Relaxed structures from a DFT study of a free-standing 0.47 nm diameter [100] nanowire of TiSi2 (Fddd); with a the shortest axis and c the longest, 6 atoms per repeat

They can include metastable forms, forms that only their symmetry keeps from distorting, and reference structures, such as a clean host or a free molecule. Many lattices were held, and may come from another functional.

A wire (4 Si and 2 Ti atoms), relaxed in PBEsol:
6
Lattice="4.7813 0 0 0 15 0 0 -7.5 12.9904" pbc="T F F"
Si 0.116 4.827 5.23
Ti 2.471 3.593 5.386
Si 0.217 2.432 5.817
Ti 3.302 4.973 7.29
Si 0.949 4.053 7.418
Si 3.734 2.622 7.83

A wire (4 Si and 2 Ti atoms), relaxed in PBEsol:
6
Lattice="4.7813 0 0 0 15 0 0 -7.5 12.9904" pbc="T F F"
Si 4.64 2.167 5.001
Si 4.537 4.477 5.505
Ti 2.237 3.184 6.001
Si 4.478 2.804 7.281
Si 1.033 4.731 7.579
Ti 3.395 5.137 7.605

A wire (4 Si and 2 Ti atoms), relaxed in r2SCAN:
6
Lattice="4.7813 0 0 0 15 0 0 -7.5 12.9904" pbc="T F F"
Si 4.638 2.165 4.996
Si 4.541 4.473 5.509
Ti 2.231 3.177 5.996
Si 4.489 2.805 7.273
Si 1.03 4.726 7.588
Ti 3.391 5.153 7.609

A wire (4 Si and 2 Ti atoms, spin-polarized), relaxed in r2SCAN:
6
Lattice="4.7813 0 0 0 15 0 0 -7.5 12.9904" pbc="T F F"
Si 4.677 2.193 5.008
Si 4.587 4.491 5.512
Ti 2.212 3.127 5.926
Si 4.416 2.784 7.285
Ti 3.406 5.287 7.576
Si 1.022 4.617 7.663
